Relaxed structures from a DFT study of the Σ21 (541)[-111] symmetric tilt grain boundary in CsCl-type RuAl

They can include metastable forms and reference structures, such as a clean host or a free molecule. Learned potentials proposed many of the starting structures, and made any amorphous part.

One form of the boundary (52 Al and 52 Ru atoms), relaxed in r2SCAN:
104
Lattice="5.1668 0 0 0 11.1615 0 0 0 24.5006" pbc="T T T"
Al 1.538 0.746 0.454
Ru 4.125 0.76 0.454
Ru 0.691 3.133 0.938
Al 3.275 3.144 0.944
Ru 2.416 5.538 1.375
Al 5 5.539 1.371
Ru 4.113 7.949 1.781
Al 1.548 7.959 1.818
Ru 0.701 10.363 2.279
Al 3.29 10.364 2.301
Al 5.034 1.547 2.835
Ru 2.458 1.56 2.821
Al 1.534 3.895 3.229
Ru 4.134 3.908 3.233
Ru 0.711 6.335 3.629
Al 3.304 6.363 3.642
Al 4.963 8.741 3.937
Ru 2.375 8.783 4.103
Al 1.594 0.014 4.616
Ru 4.208 11.133 4.76
Ru 0.759 2.288 5.28
Al 3.339 2.292 5.27
Ru 2.468 4.702 5.434
Al 5.032 4.723 5.403
Al 1.691 7.16 5.82
Ru 4.274 7.32 5.925
Al 2.917 9.626 6.33
Ru 0.35 9.465 6.357
Al 1.83 3.214 7.526
Ru 4.387 3.284 7.508
Ru 0.809 5.64 7.519
Al 3.402 5.638 7.463
Ru 2.742 0.745 7.602
Al 0.15 0.883 7.713
Ru 1.132 9.645 8.567
Al 3.701 9.617 8.74
Ru 4.581 7.262 9.004
Al 1.991 7.275 9.132
Al 0.061 4.725 9.643
Ru 2.657 4.787 9.554
Ru 0.993 2.368 9.8
Al 3.567 2.374 9.789
Al 1.982 0.083 10.348
Ru 4.564 0.073 10.319
Al 0.189 8.818 10.904
Ru 2.771 8.829 10.913
Al 3.626 6.422 11.331
Ru 1.027 6.422 11.357
Al 1.84 3.983 11.773
Ru 4.423 3.978 11.804
Al 0.197 1.616 12.209
Ru 2.778 1.616 12.195
Ru 1.041 10.402 12.704
Al 3.629 10.415 12.704
Al 1.892 8.017 13.194
Ru 4.476 8.029 13.188
Al 0.167 5.622 13.622
Ru 2.751 5.623 13.625
Ru 1.054 3.213 14.031
Al 3.619 3.202 14.068
Ru 4.466 0.798 14.53
Al 1.876 0.798 14.551
Al 0.133 9.614 15.086
Ru 2.709 9.602 15.071
Ru 1.033 7.253 15.484
Al 3.632 7.267 15.479
Al 1.862 4.798 15.893
Ru 4.456 4.826 15.88
Al 0.204 2.42 16.188
Ru 2.791 2.378 16.354
Al 3.572 11.148 16.866
Ru 0.959 0.028 17.01
Al 1.828 8.869 17.521
Ru 4.407 8.874 17.53
Al 0.135 6.439 17.653
Ru 2.699 6.459 17.685
Al 3.476 4.001 18.07
Ru 0.892 3.841 18.175
Al 2.25 1.536 18.58
Ru 4.817 1.697 18.607
Al 1.765 5.523 19.714
Ru 4.358 5.521 19.769
Ru 0.779 7.878 19.759
Al 3.336 7.948 19.776
Ru 2.424 10.416 19.853
Al 5.017 10.279 19.963
Ru 4.035 1.516 20.818
Al 1.466 1.544 20.991
Ru 0.585 3.899 21.255
Al 3.176 3.886 21.382
Ru 2.51 6.374 21.804
Al 5.106 6.436 21.893
Al 1.6 8.787 22.039
Ru 4.174 8.793 22.051
Ru 0.603 11.089 22.569
Al 3.185 11.078 22.599
Ru 2.396 2.332 23.163
Al 4.978 2.344 23.154
Al 1.541 4.74 23.581
Ru 4.14 4.74 23.607
Al 3.327 7.178 24.023
Ru 0.744 7.183 24.055
Ru 2.388 9.545 24.445
Al 4.97 9.545 24.459

One form of the boundary (52 Al and 52 Ru atoms), relaxed in r2SCAN:
104
Lattice="5.1668 0 0 0 11.1615 0 0 0 24.5008" pbc="T T T"
Ru 0.691 8.713 0.222
Al 3.275 8.725 0.228
Ru 2.415 11.119 0.66
Al 4.999 11.12 0.656
Al 1.548 2.378 1.103
Ru 4.113 2.368 1.065
Ru 0.701 4.783 1.564
Al 3.29 4.783 1.586
Ru 2.457 7.141 2.106
Al 5.034 7.128 2.12
Al 1.534 9.476 2.514
Ru 4.134 9.489 2.518
Ru 0.711 0.755 2.914
Al 3.304 0.783 2.927
Al 4.963 3.161 3.222
Ru 2.375 3.203 3.388
Al 1.594 5.594 3.9
Ru 4.207 5.552 4.045
Ru 0.759 7.869 4.565
Al 3.339 7.873 4.555
Ru 2.468 10.283 4.719
Al 5.032 10.304 4.688
Al 1.691 1.579 5.105
Ru 4.274 1.74 5.21
Ru 0.349 3.884 5.642
Al 2.916 4.045 5.615
Al 3.402 0.058 6.748
Ru 0.809 0.059 6.804
Al 1.83 8.794 6.811
Ru 4.387 8.864 6.793
Ru 2.743 6.326 6.888
Al 0.15 6.463 6.997
Ru 1.132 4.064 7.852
Al 3.701 4.036 8.025
Ru 4.582 1.681 8.289
Al 1.991 1.694 8.417
Ru 2.657 10.368 8.839
Al 0.061 10.306 8.928
Ru 0.993 7.949 9.085
Al 3.567 7.955 9.074
Al 1.982 5.664 9.633
Ru 4.564 5.653 9.603
Al 0.189 3.237 10.189
Ru 2.771 3.248 10.197
Ru 1.027 0.841 10.642
Al 3.626 0.841 10.616
Al 1.84 9.564 11.058
Ru 4.423 9.559 11.089
Al 0.197 7.197 11.494
Ru 2.779 7.197 11.48
Ru 1.042 4.821 11.989
Al 3.629 4.834 11.989
Al 1.892 2.436 12.479
Ru 4.476 2.448 12.473
Al 0.167 0.041 12.907
Ru 2.751 0.043 12.91
Ru 1.054 8.793 13.316
Al 3.619 8.783 13.353
Al 1.877 6.378 13.836
Ru 4.466 6.379 13.814
Al 0.133 4.034 14.37
Ru 2.709 4.021 14.356
Ru 1.033 1.672 14.769
Al 3.632 1.686 14.764
Al 1.862 10.379 15.178
Ru 4.456 10.407 15.165
Al 0.204 8.001 15.472
Ru 2.792 7.959 15.639
Al 3.573 5.567 16.151
Ru 0.959 5.609 16.295
Al 1.828 3.289 16.806
Ru 4.408 3.293 16.815
Al 0.135 0.858 16.938
Ru 2.699 0.878 16.97
Al 3.476 9.582 17.355
Ru 0.892 9.422 17.46
Al 2.25 7.116 17.865
Ru 4.817 7.277 17.892
Ru 0.779 2.297 19.044
Al 1.765 11.104 18.999
Al 3.336 2.367 19.061
Ru 2.424 4.835 19.139
Ru 4.358 11.102 19.054
Al 5.017 4.698 19.248
Ru 4.035 7.097 20.102
Al 1.465 7.125 20.275
Ru 0.585 9.48 20.54
Al 3.176 9.467 20.667
Ru 2.51 0.793 21.089
Al 5.106 0.856 21.178
Al 1.6 3.207 21.324
Ru 4.174 3.213 21.335
Ru 0.603 5.508 21.854
Al 3.185 5.498 21.884
Ru 2.396 7.913 22.448
Al 4.978 7.924 22.439
Al 1.54 10.32 22.866
Ru 4.14 10.321 22.892
Ru 0.744 1.603 23.34
Al 3.327 1.598 23.308
Ru 2.388 3.964 23.73
Al 4.97 3.965 23.744
Al 1.538 6.327 24.239
Ru 4.125 6.341 24.24

One form of the boundary (108 Al and 108 Ru atoms), relaxed in r2SCAN:
216
Lattice="10.3335 0 0 5.1668 11.1615 0 0 0 25.3839" pbc="T T T"
Ru 3.561 5.263 0.12
Al 6.113 5.255 0.104
Ru 8.69 5.308 0.065
Al 11.281 5.274 0.093
Ru 5.338 7.712 0.639
Ru 10.508 7.707 0.647
Al 13.079 7.693 0.638
Al 7.926 7.733 0.677
Ru 7.007 10.126 1.036
Al 9.595 10.112 1.008
Ru 12.181 10.107 1.021
Al 14.763 10.118 1.025
Al 0.99 1.345 1.492
Ru 3.577 1.34 1.484
Al 6.165 1.333 1.473
Ru 8.742 1.35 1.481
Al 2.661 3.69 1.91
Ru 5.26 3.692 1.904
Al 7.835 3.708 1.885
Ru 10.42 3.707 1.912
Al 4.46 6.119 2.429
Ru 7.039 6.106 2.421
Al 9.624 6.119 2.425
Ru 12.204 6.1 2.425
Al 6.219 8.529 2.905
Ru 8.797 8.535 2.928
Al 11.39 8.513 2.916
Ru 13.955 8.513 2.916
Ru 5.226 10.867 3.31
Al 7.8 10.867 3.315
Ru 10.396 10.861 3.294
Al 12.975 10.86 3.304
Ru 1.836 2.126 3.788
Al 4.445 2.132 3.808
Ru 7.024 2.131 3.765
Al 9.613 2.14 3.82
Ru 3.572 4.524 4.207
Al 6.139 4.503 4.172
Ru 8.745 4.518 4.208
Al 11.319 4.504 4.216
Al 8 6.976 4.698
Al 13.153 6.965 4.739
Ru 10.568 6.944 4.772
Ru 5.403 6.971 4.756
Al 4.378 9.245 5.313
Ru 6.976 9.222 5.328
Al 9.559 9.229 5.33
Ru 12.147 9.24 5.312
Al 0.858 0.437 5.484
Ru 3.468 0.468 5.547
Al 6.024 0.452 5.457
Ru 8.622 0.485 5.549
Al 2.785 2.963 6.018
Al 7.946 3 6.05
Ru 5.395 3.002 6.164
Ru 10.509 3.012 6.221
Al 4.554 5.369 6.324
Ru 7.132 5.433 6.425
Al 9.704 5.392 6.378
Ru 12.311 5.351 6.526
Al 11.309 7.693 7.403
Ru 3.564 7.517 7.532
Ru 8.725 7.555 7.515
Al 6.127 7.671 7.524
Ru 6.826 1.246 7.597
Al 9.425 1.224 7.65
Ru 1.677 1.262 7.608
Al 4.255 1.265 7.641
Al 7.838 10.017 7.6
Al 13.011 9.987 7.601
Ru 5.224 10.059 7.58
Ru 10.398 10.087 7.59
Ru 8.859 4.931 8.636
Al 6.348 4.96 8.61
Ru 11.512 5.004 8.718
Al 3.71 5.097 8.723
Ru 10.306 2.824 9.235
Ru 5.119 2.897 9.2
Al 2.541 2.72 9.335
Al 7.729 2.679 9.336
Al 0.756 0.24 9.699
Ru 8.518 0.238 9.673
Ru 3.348 0.262 9.677
Al 5.926 0.273 9.711
Al 4.252 8.969 9.805
Ru 6.837 8.987 9.805
Al 9.418 9.025 9.815
Ru 11.982 8.977 9.814
Ru 5.091 6.576 10.248
Ru 10.206 6.613 10.218
Al 7.663 6.698 10.355
Al 12.787 6.694 10.451
Ru 3.257 4.322 11.028
Ru 8.501 4.295 11.072
Al 5.85 4.243 11.168
Al 11.054 4.265 11.172
Al 9.371 1.844 11.483
Ru 1.603 1.858 11.492
Al 4.208 1.902 11.467
Ru 6.787 1.887 11.491
Ru 5.032 10.565 11.87
Al 7.597 10.577 11.878
Ru 10.193 10.593 11.866
Al 12.757 10.581 11.873
Al 5.951 8.207 12.207
Ru 8.53 8.237 12.221
Al 11.107 8.241 12.217
Ru 13.699 8.245 12.247
Al 4.219 5.888 12.785
Ru 6.81 5.853 12.757
Al 9.387 5.906 12.796
Ru 11.939 5.899 12.812
Ru 10.163 3.449 13.331
Al 2.421 3.468 13.33
Ru 4.993 3.455 13.339
Al 7.574 3.429 13.369
Al 0.737 1.043 13.717
Al 5.905 1.049 13.7
Ru 8.493 1.036 13.728
Ru 3.32 1.055 13.713
Ru 6.758 9.812 14.173
Al 9.336 9.828 14.165
Ru 11.924 9.821 14.176
Al 14.511 9.817 14.184
Ru 5.08 7.455 14.604
Al 7.665 7.453 14.577
Ru 10.24 7.469 14.596
Al 12.839 7.471 14.602
Al 5.876 5.043 15.117
Al 11.04 5.043 15.121
Ru 3.296 5.062 15.117
Ru 8.461 5.056 15.113
Ru 1.546 2.648 15.608
Al 4.11 2.649 15.608
Ru 6.703 2.627 15.62
Al 9.281 2.633 15.597
Al 2.526 0.301 15.996
Ru 5.104 0.3 15.986
Al 7.7 0.294 16.007
Ru 10.275 0.294 16.002
Al 5.887 9.021 16.512
Ru 8.477 9.03 16.457
Al 11.056 9.029 16.5
Ru 13.664 9.035 16.48
Ru 6.755 6.644 16.9
Ru 11.928 6.638 16.899
Al 4.181 6.658 16.908
Al 9.361 6.658 16.864
Al 2.347 4.196 17.431
Al 7.501 4.186 17.39
Ru 10.098 4.191 17.448
Ru 4.932 4.218 17.464
Ru 3.353 1.921 18.004
Al 5.941 1.932 18.022
Ru 8.525 1.939 18.02
Al 11.122 1.917 18.005
Al 9.477 10.709 18.149
Ru 6.878 10.677 18.241
Ru 12.032 10.693 18.239
Al 14.642 10.725 18.176
Al 7.554 8.162 18.742
Al 12.716 8.198 18.71
Ru 4.991 8.149 18.913
Ru 10.105 8.16 18.856
Al 10.946 5.793 19.016
Ru 8.369 5.728 19.117
Al 5.797 5.769 19.07
Ru 3.189 5.811 19.218
Al 4.192 3.468 20.095
Al 9.374 3.49 20.216
Ru 6.775 3.606 20.207
Ru 11.936 3.644 20.224
Ru 5.103 1.075 20.282
Al 7.662 1.144 20.292
Ru 10.276 1.102 20.272
Al 2.489 1.175 20.292
Al 6.076 9.938 20.342
Ru 8.674 9.915 20.289
Al 11.246 9.896 20.333
Ru 13.823 9.899 20.3
Ru 6.641 6.231 21.328
Al 9.152 6.202 21.302
Al 11.79 6.064 21.415
Ru 3.988 6.157 21.41
Ru 5.194 8.337 21.927
Ru 10.381 8.265 21.892
Al 12.96 8.442 22.027
Al 7.771 8.483 22.028
Ru 6.982 10.924 22.365
Al 9.574 10.889 22.403
Ru 12.152 10.899 22.369
Al 14.745 10.921 22.391
Al 6.082 2.136 22.507
Ru 3.518 2.185 22.506
Ru 8.663 2.174 22.497
Al 11.249 2.193 22.496
Ru 5.295 4.548 22.91
Ru 10.409 4.586 22.94
Al 7.837 4.463 23.047
Al 2.713 4.467 23.142
Ru 12.244 6.839 23.72
Ru 7 6.866 23.764
Al 4.446 6.896 23.864
Al 9.65 6.919 23.86
Al 6.129 9.317 24.175
Ru 8.713 9.275 24.183
Al 11.293 9.26 24.159
Ru 13.897 9.304 24.184
Al 2.743 0.581 24.565
Ru 5.307 0.568 24.558
Al 7.903 0.585 24.57
Ru 10.469 0.597 24.562
Ru 1.801 2.917 24.939
Al 4.393 2.921 24.909
Ru 6.97 2.924 24.913
Al 9.549 2.955 24.899

One form of the boundary (52 Al and 52 Ru atoms), relaxed in r2SCAN:
104
Lattice="5.1668 0 0 0 11.1615 0 0 0 24.4887" pbc="T T T"
Ru 0.663 0.713 0.165
Al 3.238 0.696 0.183
Al 4.971 3.148 0.649
Ru 2.382 3.154 0.635
Ru 4.137 5.546 1.216
Al 1.572 5.559 1.243
Ru 0.725 7.9 1.702
Al 3.304 7.894 1.713
Ru 2.395 10.271 2.019
Al 4.979 10.268 2.001
Al 1.566 1.586 2.391
Ru 4.138 1.559 2.432
Al 3.158 3.862 2.889
Ru 0.59 3.906 2.973
Al 5.046 6.35 3.597
Ru 2.469 6.273 3.71
Al 1.656 8.723 4.023
Ru 4.233 8.735 4.046
Al 3.471 11.121 4.099
Ru 0.861 0.03 4.176
Al 4.927 2.193 4.775
Ru 2.336 2.1 5.02
Al 1.312 4.468 5.16
Ru 3.889 4.45 5.229
Al 5.069 10.111 6.082
Ru 2.503 10.278 6.11
Ru 0.922 7.786 6.395
Al 3.466 7.944 6.366
Ru 4.721 5.74 7.014
Al 2.142 5.685 7.194
Ru 2.734 3.255 7.29
Al 0.153 3.234 7.447
Ru 1.065 0.881 7.533
Al 3.649 0.813 7.78
Ru 4.437 9.576 8.326
Al 1.825 9.56 8.366
Ru 2.847 7.244 8.838
Al 0.26 7.273 8.945
Ru 1.046 4.81 9.271
Al 3.635 4.825 9.326
Al 1.865 2.412 9.641
Ru 4.441 2.438 9.649
Al 0.187 0.078 10.062
Ru 2.75 0.068 10.098
Al 3.657 8.851 10.639
Ru 1.073 8.847 10.659
Al 1.887 6.391 11.121
Ru 4.477 6.409 11.146
Al 0.145 4.035 11.592
Ru 2.733 4.01 11.592
Ru 1.039 1.682 11.972
Al 3.631 1.659 11.975
Ru 4.504 10.448 12.409
Al 1.929 10.466 12.428
Al 0.196 8.013 12.893
Ru 2.785 8.007 12.879
Ru 1.03 5.615 13.46
Al 3.594 5.602 13.487
Ru 4.441 3.262 13.946
Al 1.862 3.267 13.958
Al 0.188 0.894 14.245
Ru 2.772 0.89 14.263
Al 3.601 9.576 14.636
Ru 1.029 9.603 14.676
Al 2.009 7.299 15.133
Ru 4.576 7.256 15.218
Al 0.121 4.811 15.842
Ru 2.697 4.889 15.954
Al 1.696 0.04 16.344
Ru 0.933 2.426 16.29
Al 3.511 2.438 16.268
Ru 4.306 11.131 16.42
Al 0.24 8.969 17.019
Ru 2.831 9.062 17.264
Al 3.855 6.694 17.404
Ru 1.278 6.711 17.474
Al 0.097 1.05 18.326
Ru 2.664 0.884 18.354
Al 1.7 3.217 18.61
Ru 4.245 3.375 18.639
Ru 0.445 5.421 19.258
Al 3.025 5.476 19.438
Ru 2.432 7.906 19.535
Al 5.014 7.927 19.691
Ru 4.101 10.281 19.778
Al 1.518 10.348 20.025
Ru 0.73 1.585 20.571
Al 3.341 1.602 20.61
Ru 2.32 3.918 21.082
Al 4.907 3.889 21.189
Ru 4.121 6.352 21.516
Al 1.532 6.337 21.571
Ru 0.725 8.724 21.893
Al 3.302 8.75 21.885
Ru 2.417 11.094 22.343
Al 4.98 11.084 22.307
Al 1.509 2.31 22.884
Ru 4.093 2.314 22.903
Ru 0.69 4.752 23.39
Al 3.28 4.771 23.365
Al 5.022 7.126 23.836
Ru 2.434 7.152 23.837
Al 1.536 9.502 24.219
Ru 4.127 9.479 24.216

One form of the boundary (52 Al and 52 Ru atoms), relaxed in r2SCAN:
104
Lattice="5.1668 0 0 0 11.1615 0 0 0 24.4205" pbc="T T T"
Ru 0.093 1.813 0.185
Al 2.674 1.831 0.174
Ru 1.73 4.184 0.673
Al 4.298 4.162 0.669
Al 0.949 6.649 1.189
Ru 3.508 6.636 1.18
Ru 0.062 9.019 1.575
Al 2.633 9.006 1.556
Ru 1.89 0.3 2.031
Al 4.478 0.293 1.967
Ru 3.455 2.523 2.633
Al 0.852 2.558 2.603
Al 2.509 4.927 2.85
Ru 5.112 4.959 2.885
Al 4.389 7.506 3.466
Ru 1.787 7.523 3.642
Al 1.1 9.935 3.688
Ru 3.677 9.96 3.779
Ru 0.044 0.804 4.856
Al 2.614 0.935 4.865
Ru 1.742 3.299 4.894
Al 4.349 3.251 4.925
Al 0.803 5.615 4.98
Ru 3.399 5.664 4.974
Al 2.718 9.083 5.752
Ru 0.142 9.154 5.824
Ru 1.682 7.082 6.648
Al 4.289 6.985 6.769
Al 2.527 4.533 7.031
Ru 5.109 4.554 7.011
Al 0.847 2.147 7.126
Ru 3.417 2.118 7.128
Ru 1.607 10.854 7.425
Al 4.199 10.955 7.572
Ru 0.005 8.63 8.362
Al 2.576 8.572 8.42
Al 0.781 6.114 8.875
Ru 3.359 6.138 8.862
Ru 1.65 3.693 9.202
Al 4.223 3.709 9.21
Al 2.548 1.33 9.51
Ru 5.132 1.344 9.508
Ru 3.446 10.164 10.049
Al 0.877 10.203 10.088
Al 4.243 7.728 10.623
Ru 1.653 7.754 10.607
Al 2.502 5.32 11.108
Ru 5.098 5.318 11.11
Al 0.797 2.925 11.483
Ru 3.387 2.929 11.479
Ru 1.682 0.568 11.91
Al 4.265 0.576 11.911
Al 2.493 9.331 12.385
Ru 5.074 9.349 12.395
Al 0.869 6.999 12.88
Ru 3.436 6.978 12.883
Ru 1.659 4.526 13.39
Al 4.218 4.512 13.399
Ru 5.105 2.142 13.785
Al 2.534 2.156 13.766
Al 0.689 10.869 14.177
Ru 3.277 10.862 14.241
Ru 1.712 8.639 14.843
Al 4.315 8.604 14.813
Ru 0.054 6.202 15.096
Al 2.657 6.234 15.06
Al 0.778 3.655 15.676
Al 4.066 1.227 15.899
Ru 3.379 3.638 15.852
Ru 1.49 1.201 15.989
Al 0.818 7.91 17.135
Ru 3.425 7.863 17.104
Al 2.552 10.226 17.075
Ru 5.122 10.357 17.066
Ru 1.768 5.498 17.184
Al 4.364 5.546 17.191
Ru 5.025 2.008 18.035
Al 2.449 2.078 17.962
Ru 3.485 4.079 18.858
Al 0.877 4.177 18.979
Ru 0.058 6.608 19.221
Al 2.64 6.629 19.241
Ru 1.75 9.044 19.338
Al 4.32 9.015 19.336
Ru 3.559 0.308 19.635
Al 0.968 0.207 19.782
Ru 5.162 2.532 20.573
Al 2.591 2.59 20.63
Ru 1.807 5.024 21.072
Al 4.386 5.047 21.085
Al 0.943 7.452 21.421
Ru 3.517 7.468 21.412
Ru 0.034 9.818 21.718
Al 2.619 9.831 21.721
Ru 1.721 0.998 22.26
Al 4.29 0.958 22.299
Al 0.924 3.433 22.834
Ru 3.514 3.407 22.818
Ru 0.069 5.843 23.321
Al 2.665 5.842 23.318
Ru 1.78 8.233 23.689
Al 4.369 8.236 23.693
Al 0.902 10.586 24.122
Ru 3.485 10.593 24.121

One form of the boundary (106 Al and 106 Ru atoms), relaxed in r2SCAN:
212
Lattice="10.3335 0 0 5.1668 11.1615 0 0 0 25.0039" pbc="T T T"
Ru 3.319 5.23 0.071
Al 5.898 5.206 0.117
Ru 8.49 5.23 0.184
Al 11.052 5.186 0.164
Ru 5.097 7.632 0.607
Ru 10.263 7.617 0.639
Al 12.866 7.641 0.617
Al 7.694 7.642 0.667
Ru 11.978 9.99 1.026
Al 14.536 9.997 1.008
Ru 6.793 10.032 1.059
Al 9.391 10.013 1.067
Al 5.962 1.229 1.542
Ru 8.536 1.238 1.511
Al 0.798 1.293 1.515
Ru 3.379 1.269 1.495
Al 2.454 3.637 1.891
Ru 5.041 3.63 1.88
Al 7.641 3.635 1.965
Ru 10.22 3.667 1.998
Al 4.243 6.057 2.422
Ru 6.821 6.057 2.448
Ru 11.993 6.042 2.456
Al 9.419 6.065 2.518
Al 5.979 8.427 2.94
Ru 8.556 8.416 2.976
Al 11.138 8.393 2.961
Ru 13.729 8.415 2.95
Ru 5.055 10.785 3.335
Al 7.627 10.784 3.325
Ru 10.228 10.762 3.321
Al 12.793 10.766 3.311
Al 4.239 2.05 3.772
Ru 6.805 2.045 3.773
Ru 1.636 2.069 3.774
Al 9.381 2.061 3.762
Al 5.913 4.434 4.085
Ru 3.334 4.444 4.177
Ru 8.516 4.497 4.327
Al 11.124 4.527 4.283
Ru 5.166 6.848 4.839
Al 12.853 6.844 4.823
Al 7.746 6.86 4.876
Ru 10.306 6.831 4.956
Al 4.243 9.152 5.321
Ru 6.816 9.164 5.322
Al 9.401 9.176 5.314
Ru 12.011 9.163 5.297
Ru 3.324 0.433 5.53
Al 5.894 0.397 5.468
Ru 8.534 0.403 5.531
Al 0.781 0.431 5.558
Al 2.594 2.896 5.973
Al 7.777 2.865 5.976
Ru 10.327 2.941 6.007
Ru 5.198 2.989 6.054
Al 4.004 5.271 6.309
Ru 6.598 5.141 6.49
Al 9.379 5.256 6.762
Ru 11.901 5.124 7.017
Ru 8.613 7.626 7.428
Al 11.239 7.64 7.414
Al 4.23 1.287 7.545
Ru 3.538 7.463 7.542
Al 12.975 9.953 7.525
Ru 5.18 10.076 7.541
Al 7.766 10.091 7.539
Ru 10.358 10.094 7.511
Ru 6.847 1.227 7.562
Al 9.465 1.302 7.59
Al 6.087 7.659 7.559
Ru 1.608 1.503 7.757
Ru 7.568 5.232 8.645
Ru 10.347 3.556 8.663
Al 4.719 5.196 8.684
Ru 5.416 2.857 9.017
Al 2.822 3.147 8.997
Al 7.936 2.789 9.179
Al 0.829 0.161 9.596
Al 6.004 0.239 9.628
Ru 3.467 0.304 9.559
Ru 8.569 0.277 9.552
Ru 10.321 6.453 9.739
Al 4.321 9.044 9.716
Al 9.515 9.002 9.682
Ru 12.064 8.959 9.691
Ru 6.95 9.045 9.767
Al 12.996 6.678 10.075
Ru 5.339 6.804 10.284
Al 7.894 6.814 10.443
Ru 8.772 4.348 10.886
Ru 3.61 4.417 10.866
Al 6.203 4.381 10.892
Al 11.342 4.387 10.857
Ru 1.776 2.001 11.095
Ru 6.986 1.935 11.341
Al 9.572 1.938 11.28
Al 4.406 1.972 11.262
Al 12.912 10.622 11.745
Al 7.745 10.696 11.746
Ru 10.348 10.632 11.756
Ru 5.17 10.668 11.757
Al 11.298 8.243 12.017
Ru 8.74 8.348 12.134
Ru 13.868 8.275 12.063
Al 6.138 8.324 12.198
Ru 12.182 5.931 12.573
Al 9.602 5.956 12.619
Ru 7.011 5.932 12.686
Al 4.449 5.976 12.666
Al 2.634 3.521 13.119
Ru 5.237 3.545 13.141
Ru 10.403 3.53 13.109
Al 7.806 3.52 13.168
Al 0.965 1.164 13.51
Ru 3.522 1.172 13.528
Al 6.109 1.148 13.569
Ru 8.707 1.13 13.561
Ru 6.964 9.923 14.013
Al 9.539 9.932 14.044
Ru 12.122 9.892 13.997
Al 14.702 9.869 14.017
Ru 10.459 7.532 14.382
Al 13.046 7.524 14.392
Ru 5.281 7.495 14.5
Al 7.859 7.527 14.467
Ru 8.68 5.104 14.95
Al 11.257 5.105 14.924
Ru 3.507 5.119 14.958
Al 6.082 5.097 15.019
Al 9.521 2.735 15.442
Ru 1.771 2.747 15.452
Ru 6.945 2.746 15.478
Al 4.362 2.769 15.463
Al 2.707 0.395 15.813
Ru 5.272 0.399 15.823
Al 7.873 0.377 15.827
Ru 10.445 0.377 15.837
Al 6.12 9.1 16.264
Ru 8.696 9.117 16.275
Al 11.261 9.112 16.274
Ru 13.864 9.093 16.276
Al 9.588 6.727 16.587
Ru 12.166 6.717 16.679
Al 4.377 6.635 16.785
Ru 6.984 6.665 16.829
Al 2.647 4.318 17.325
Ru 10.335 4.313 17.341
Al 7.754 4.302 17.378
Ru 5.195 4.33 17.458
Ru 3.489 1.998 17.799
Al 6.099 1.985 17.816
Ru 8.684 1.998 17.824
Al 11.257 2.01 17.823
Ru 12.176 10.729 18.032
Ru 6.966 10.759 18.033
Al 9.606 10.764 17.97
Al 14.719 10.73 18.06
Ru 5.173 8.221 18.509
Al 7.723 8.297 18.478
Al 12.906 8.266 18.474
Ru 10.302 8.173 18.556
Al 11.496 5.891 18.811
Ru 8.902 6.02 18.992
Al 6.122 5.905 19.264
Ru 3.599 6.037 19.519
Al 4.261 3.522 19.916
Ru 6.887 3.536 19.93
Ru 5.142 1.068 20.013
Al 7.734 1.07 20.041
Ru 10.32 1.086 20.043
Al 2.525 1.208 20.027
Ru 11.963 3.699 20.044
Al 11.27 9.874 20.046
Al 9.413 3.502 20.061
Al 6.035 9.86 20.092
Ru 8.653 9.934 20.064
Ru 13.893 9.658 20.259
Ru 7.932 5.929 21.147
Al 10.781 5.966 21.186
Ru 5.154 7.606 21.165
Al 12.679 8.015 21.499
Ru 10.085 8.305 21.519
Al 7.564 8.373 21.681
Ru 6.931 10.885 22.054
Al 9.496 10.922 22.13
Ru 12.034 10.857 22.061
Al 14.672 11 22.098
Al 11.18 2.117 22.218
Ru 3.436 2.202 22.193
Al 5.985 2.16 22.184
Ru 5.179 4.708 22.241
Ru 8.55 2.117 22.269
Al 2.504 4.483 22.577
Ru 10.161 4.357 22.786
Al 7.607 4.348 22.945
Ru 11.89 6.745 23.368
Al 4.158 6.775 23.359
Ru 6.728 6.814 23.387
Al 9.298 6.781 23.394
Ru 13.724 9.16 23.597
Al 5.928 9.223 23.782
Ru 8.514 9.227 23.843
Al 11.094 9.189 23.764
Al 2.588 0.539 24.247
Al 7.755 0.465 24.248
Ru 5.152 0.53 24.258
Ru 10.33 0.494 24.259
Al 4.202 2.919 24.518
Ru 6.76 2.813 24.636
Ru 1.632 2.886 24.565
Al 9.362 2.838 24.7
